Crystal record: K5Sr2Sb3 (I4/mmm)

The formula and the starting structure were drawn at random, so another structure may well be more stable.

Method
We optimised the atoms and lattice with plane-wave PBE in GPAW, keeping the symmetry. We then ran the hybrid PBE0 (VASP) and PBE+D3(BJ) (VASP) on the result. For comparison we relaxed it with the machine-learned potential MACE-MPA-0.

Computing times, on virtual CPUs of a shared server
Method | k-points | One run
PBE (GPAW) | 4×4×4 | 11 min on 8 CPUs
PBE+D3(BJ) (VASP) | 4×4×4 | not given
PBE0 (VASP) | 2×2×2 | not given
MACE-MPA-0 | n/a | under 1 s on 1 CPU
One run is the wall time to compute the 10-atom cell from scratch, at fixed geometry with those k-points, plus any analysis of its bands, orbitals and charges, which differs between methods.

Properties
Band gap (eV): PBE gives 0.50, PBE0 gives 1.68, PBE+D3(BJ) gives 0.50
Formation energy (eV/atom): PBE gives −0.617, MACE-MPA-0 gives −0.597
Volume per atom (Å³): PBE gives 42.47, MACE-MPA-0 gives 41.86
Bulk modulus (GPa): MACE-MPA-0 gives 16
Harmonic-mean electron mass (m_e): PBE+D3(BJ) gives 0.154

In PBE the gap is direct; the valence edge is mainly Sb p; the conduction edge is mainly Sb s and K s. Local-orbital LDA in the program SIESTA disagrees on the volume per atom, giving 38.36 Å³. mBJ in the program VASP has no result, as it failed a test of convergence.

Stability
At 0 K, MACE-MPA-0 finds no imaginary vibration in a supercell of 40 atoms.

Structure
The crystal is tetragonal (I4/mmm). Its primitive cell in extended XYZ format, in Å:
10
Lattice="0 -5.7387 0 -5.7387 0 0 2.8693 -2.8693 -12.8945" pbc="T T T"
K -2.869 -5.739 -2.401
K 0 -2.869 -10.493
K -2.869 -5.739 -10.493
K -2.869 -2.869 0
K 0 -2.869 -2.401
Sr 0 -2.869 -6.447
Sr -2.869 -5.739 -6.447
Sb -2.869 -2.869 -4.676
Sb 0 -5.739 -8.219
Sb 0 0 0